Relaxed structures: I41/amd Sn(101) on Pm-3n Nb3Sn(110)

4 cells of Sn(101) on 2 of Nb3Sn(110), with [13-1] along [1-11]; the film is strained by +4.3% and −2.1% in the plane and −0.5% along its normal. The learned potential PET-MAD placed the film on the substrate, for up to three pairs of terminations. DFT then relaxed up to 6 Å on each side of the interface, with the rest of the substrate held and the rest of the film rigid, and the same atoms of each slab alone.

The interface (Nb48Sn56), relaxed in r2SCAN+rVV10:
104
Lattice="5.2912 7.4828 0 -5.2912 7.4828 0 0 0 40.32" pbc="T T F"
Sn -2.65 3.77 6.632
Sn 2.641 3.77 6.632
Sn 0 7.459 6.626
Sn 0 14.942 6.626
Nb -0.006 4.586 7.54
Nb -2.646 6.643 7.541
Nb 2.645 6.643 7.541
Nb -0.006 12.069 7.54
Nb -1.321 1.873 8.48
Nb 1.32 1.871 8.483
Nb -1.321 9.356 8.48
Nb 1.32 9.354 8.483
Nb -2.648 4.749 9.381
Nb 2.643 4.749 9.381
Nb -0.004 6.478 9.377
Nb -0.004 13.961 9.377
Sn -0.003 3.731 10.352
Sn -2.645 7.495 10.352
Sn 2.646 7.495 10.352
Sn -0.003 11.214 10.352
Nb -0.001 0.929 11.232
Nb -0.001 8.412 11.232
Nb -2.649 10.299 11.231
Nb 2.642 10.299 11.231
Nb -3.968 5.612 12.192
Nb -1.323 5.612 12.192
Nb 1.323 5.612 12.192
Nb 3.968 5.612 12.192
Nb 0 2.806 13.127
Nb -2.646 8.418 13.127
Nb 2.646 8.418 13.127
Nb 0 10.289 13.127
Sn 0 0 14.062
Sn -2.646 3.741 14.062
Sn 2.646 3.741 14.062
Sn 0 7.483 14.062
Nb 0 4.677 14.998
Nb -2.646 6.547 14.998
Nb 2.646 6.548 14.998
Nb 0 12.16 14.998
Nb -1.311 1.887 15.913
Nb -3.949 9.327 15.923
Nb -1.327 9.346 15.913
Nb 1.339 9.342 15.921
Nb -2.604 4.676 16.916
Nb 2.684 4.684 16.877
Nb 0 6.523 16.895
Nb 0.016 14.005 16.883
Sn 0.044 3.752 17.783
Sn -2.648 7.45 17.819
Sn 2.639 7.494 17.756
Sn 0.056 11.203 17.769
Nb 0.006 0.979 18.694
Nb -0.013 8.442 18.747
Nb -2.605 10.228 18.713
Nb 2.697 10.236 18.77
Nb -1.3 13.091 19.486
Nb -1.3 5.58 19.661
Nb 1.327 5.631 19.703
Nb -3.907 5.551 19.777
Nb 0.074 10.29 20.533
Nb 0.117 2.833 20.553
Nb 2.549 8.235 20.588
Nb -2.671 8.405 20.643
Sn 5.152 7.562 21.356
Sn -2.513 11.235 21.371
Sn -0.012 7.632 21.577
Sn 2.749 10.916 21.593
Sn -0.003 12.299 22.444
Sn 0.104 4.749 22.642
Sn -2.581 6.391 22.628
Sn -3.789 9.319 23.33
Sn 2.724 7.557 23.478
Sn 2.295 10.299 24.78
Sn -0.154 8.439 25.123
Sn -0.435 13.332 25.099
Sn 1.19 5.646 25.337
Sn -2.086 10.756 25.489
Sn -0.449 1.396 25.572
Sn -2.739 5.831 25.593
Sn -0.709 4.587 27.584
Sn 3.26 6.458 27.584
Sn -3.354 8.328 27.584
Sn 0.614 10.199 27.584
Sn 2.123 3.766 28.408
Sn -0.523 7.508 28.408
Sn 3.446 9.378 28.408
Sn 0.8 13.12 28.408
Sn 0.418 1.336 30.386
Sn -2.227 5.078 30.386
Sn 1.741 6.948 30.386
Sn -0.905 10.69 30.386
Sn 0.621 4.264 31.188
Sn -2.025 8.005 31.188
Sn 1.943 9.876 31.188
Sn -0.702 13.618 31.188
Sn -1.007 1.754 33.092
Sn -3.652 5.495 33.092
Sn 0.316 7.366 33.092
Sn -2.33 11.107 33.092
Sn -0.893 4.695 33.8
Sn 3.075 6.566 33.8
Sn -3.539 8.437 33.8
Sn 0.43 10.307 33.8

The strained slab of I41/amd Sn(101) alone (Sn40), relaxed in r2SCAN+rVV10:
40
Lattice="5.2912 7.4828 0 -5.2912 7.4828 0 0 0 25.6" pbc="T T F"
Sn 1.16 12.236 6.998
Sn -0.007 6.575 7.271
Sn 3.968 8.508 7.293
Sn -2.676 10.323 7.306
Sn -1.426 4.003 7.837
Sn 2.75 5.822 7.792
Sn -3.902 7.634 7.841
Sn 0.07 9.554 7.859
Sn 0.889 3.333 9.732
Sn -0.289 12.662 9.714
Sn -1.651 7.073 9.776
Sn 2.299 8.942 9.792
Sn -0.105 0.608 10.5
Sn -2.726 4.362 10.544
Sn 1.256 6.224 10.469
Sn -1.456 10.006 10.49
Sn -0.505 3.78 12.489
Sn 3.463 5.651 12.489
Sn -3.151 7.522 12.489
Sn 0.818 9.393 12.489
Sn -0.319 6.701 13.314
Sn 3.649 8.572 13.314
Sn -2.965 10.443 13.314
Sn 1.004 12.313 13.314
Sn -2.024 4.271 15.291
Sn 1.945 6.142 15.291
Sn -4.669 8.012 15.291
Sn -0.701 9.883 15.291
Sn 0.824 3.458 16.093
Sn -1.821 7.199 16.093
Sn 2.147 9.07 16.093
Sn -0.499 12.811 16.093
Sn 0.52 6.559 17.997
Sn 4.488 8.43 17.997
Sn -2.126 10.301 17.997
Sn 1.842 12.172 17.997
Sn -0.689 3.889 18.705
Sn 3.279 5.76 18.705
Sn -3.335 7.63 18.705
Sn 0.633 9.501 18.705

The interface (Nb48Sn56), relaxed in r2SCAN+rVV10:
104
Lattice="5.2912 7.4828 0 -5.2912 7.4828 0 0 0 40.96" pbc="T T F"
Sn 0 7.468 6.7
Sn 0 14.951 6.7
Nb 0.004 4.641 7.744
Nb -2.646 6.739 7.689
Nb 2.645 6.739 7.689
Nb 0.004 12.124 7.744
Nb -3.974 9.336 8.628
Nb -1.318 9.339 8.626
Nb 1.317 9.336 8.628
Nb 3.973 9.339 8.626
Nb -2.648 4.736 9.322
Nb 2.644 4.736 9.322
Nb -0.002 6.48 9.456
Nb -0.002 13.963 9.456
Sn -0.001 3.742 10.478
Sn -2.646 7.477 10.475
Sn 2.645 7.477 10.475
Sn -0.001 11.225 10.478
Nb 0 0.944 11.317
Nb 0 8.427 11.317
Nb -2.648 10.315 11.298
Nb 2.643 10.315 11.298
Nb -3.968 5.612 12.286
Nb -1.323 5.612 12.286
Nb 1.323 5.612 12.286
Nb 3.968 5.612 12.286
Nb 0 2.806 13.221
Nb -2.646 8.418 13.221
Nb 2.646 8.418 13.221
Nb 0 10.289 13.221
Sn 0 0 14.156
Sn -2.646 3.741 14.156
Sn 2.646 3.741 14.156
Sn 0 7.483 14.156
Nb 0 4.677 15.092
Nb -2.646 6.547 15.092
Nb 2.646 6.548 15.092
Nb 0 12.16 15.092
Nb -1.314 1.879 16.024
Nb 1.32 1.867 16.008
Nb 1.321 9.345 16.017
Nb -1.311 9.363 16.026
Nb -2.669 4.696 16.983
Nb 2.636 4.702 16.988
Nb 0.045 6.546 16.991
Nb 0.035 14.018 16.984
Sn -0.031 3.751 17.873
Sn -2.596 7.479 17.868
Sn 2.696 7.495 17.883
Sn -0.02 11.225 17.885
Nb 0.04 0.997 18.814
Nb 0.034 8.483 18.818
Nb -2.673 10.234 18.788
Nb 2.643 10.236 18.812
Nb -3.952 5.61 19.627
Nb 1.318 5.637 19.612
Nb -1.318 13.1 19.83
Nb -1.315 5.615 19.878
Nb -0.096 2.858 20.684
Nb -2.524 8.392 20.666
Nb 2.781 8.355 20.733
Nb -0.121 10.366 20.746
Sn 2.491 3.694 21.456
Sn -5.11 7.523 21.508
Sn 0.179 7.593 21.511
Sn 2.48 11.113 21.494
Sn -2.613 6.414 22.789
Sn 2.721 6.379 22.782
Sn 0.026 4.792 22.861
Sn 0.102 11.959 23.246
Sn -1.19 1.865 23.48
Sn -1.574 9.27 23.47
Sn 1.177 2.25 25.368
Sn -2.973 4.311 25.4
Sn 3.821 6.147 25.533
Sn -0.116 7.878 25.615
Sn -0.103 4.921 26.065
Sn 2.57 8.876 26.183
Sn -1.396 10.731 26.328
Sn -4.035 6.947 26.352
Sn -0.39 1.999 28.164
Sn 2.255 5.74 28.164
Sn -1.713 7.611 28.164
Sn 0.932 11.353 28.164
Sn -1.527 4.69 28.988
Sn 1.118 8.432 28.988
Sn -2.85 10.303 28.988
Sn -0.205 14.044 28.988
Sn 0.736 5.25 30.965
Sn -3.232 7.12 30.965
Sn 3.382 8.991 30.965
Sn -0.586 10.862 30.965
Sn 0.939 2.322 31.767
Sn 3.584 6.063 31.767
Sn -0.384 7.934 31.767
Sn 2.262 11.675 31.767
Sn -0.689 4.832 33.672
Sn -4.657 6.703 33.672
Sn 1.957 8.573 33.672
Sn -2.011 10.444 33.672
Sn -0.575 1.89 34.379
Sn 2.071 5.632 34.379
Sn -1.898 7.503 34.379
Sn 0.748 11.244 34.379
